Relaxed crystal structures

Cd4TeSe3 (R3m), relaxed in r2SCAN+rVV10:
{"group": "R3m", "cell": {"a": 4.387, "c": 42.996}, "sites": [["Cd", "3a", 0, 0, 0], ["Se", "3a", 0, 0, 0.0612], ["Cd", "3a", 0, 0, 0.747], ["Se", "3a", 0, 0, 0.8085], ["Cd", "3a", 0, 0, 0.4943], ["Se", "3a", 0, 0, 0.5559], ["Cd", "3a", 0, 0, 0.2419], ["Te", "3a", 0, 0, 0.3074]]}

Cd4TeSe3 (P-4m2), relaxed in r2SCAN+rVV10:
{"group": "P-4m2", "cell": {"a": 4.398, "c": 12.348}, "sites": [["Te", "1a", 0, 0, 0], ["Cd", "2g", 0, 0.5, 0.1394], ["Se", "2f", 0.5, 0.5, 0.2601], ["Cd", "2g", 0, 0.5, 0.6198], ["Se", "1d", 0, 0, 0.5]]}

Cd3TeSe2 (Imm2), relaxed in r2SCAN+rVV10:
{"group": "Imm2", "cell": {"a": 4.417, "b": 13.247, "c": 6.222}, "sites": [["Te", "2a", 0, 0, 0], ["Se", "4d", 0, 0.3314, 0.9958], ["Cd", "2b", 0, 0.5, 0.2242], ["Cd", "4d", 0, 0.1745, 0.2584]]}

Cd6TeSe5 (P3m1), relaxed in r2SCAN+rVV10:
{"group": "P3m1", "cell": {"a": 4.364, "c": 21.372}, "sites": [["Cd", "1a", 0, 0, 0], ["Se", "1a", 0, 0, 0.1231], ["Cd", "1b", "1/3", "2/3", 0.1624], ["Se", "1b", "1/3", "2/3", 0.2861], ["Cd", "1c", "2/3", "1/3", 0.3255], ["Se", "1c", "2/3", "1/3", 0.4492], ["Cd", "1a", 0, 0, 0.4885], ["Se", "1a", 0, 0, 0.6123], ["Cd", "1b", "1/3", "2/3", 0.6516], ["Se", "1b", "1/3", "2/3", 0.7753], ["Cd", "1c", "2/3", "1/3", 0.8151], ["Te", "1c", "2/3", "1/3", 0.9468]]}

Cd4TeSe3 (Cm), relaxed in r2SCAN+rVV10:
{"group": "Cm", "cell": {"a": 14.548, "b": 4.393, "c": 7.591, "beta": 100.18}, "sites": [["Te", "2a", 0, 0, 0], ["Se", "2a", 0.2448, 0, 0.7425], ["Se", "2a", 0.4979, 0, 0.4971], ["Se", "2a", 0.7496, 0, 0.2549], ["Cd", "2a", 0.1964, 0, 0.0647], ["Cd", "2a", 0.4292, 0, 0.7953], ["Cd", "2a", 0.6829, 0, 0.5609], ["Cd", "2a", 0.9338, 0, 0.3234]]}

Cd5TeSe4 (Imm2), relaxed in r2SCAN+rVV10:
{"group": "Imm2", "cell": {"a": 4.377, "b": 21.882, "c": 6.167}, "sites": [["Te", "2a", 0, 0, 0], ["Se", "4d", 0, 0.2032, 0.9997], ["Se", "4d", 0, 0.3966, -0.0027], ["Cd", "4d", 0, 0.1063, 0.2543], ["Cd", "4d", 0, 0.3005, 0.2576], ["Cd", "2b", 0, 0.5, 0.2193]]}

Cd6TeSe5 (Pmm2), relaxed in r2SCAN+rVV10:
{"group": "Pmm2", "cell": {"a": 4.367, "b": 13.111, "c": 6.149}, "sites": [["Te", "1a", 0, 0, 0], ["Cd", "1c", 0.5, 0, 0.718], ["Cd", "2g", 0, 0.1771, 0.2543], ["Se", "2h", 0.5, 0.1737, 0.4982], ["Se", "2g", 0, 0.3386, -0.0012], ["Cd", "2h", 0.5, 0.3359, 0.7549], ["Cd", "1b", 0, 0.5, 0.2568], ["Se", "1d", 0.5, 0.5, 0.5016]]}
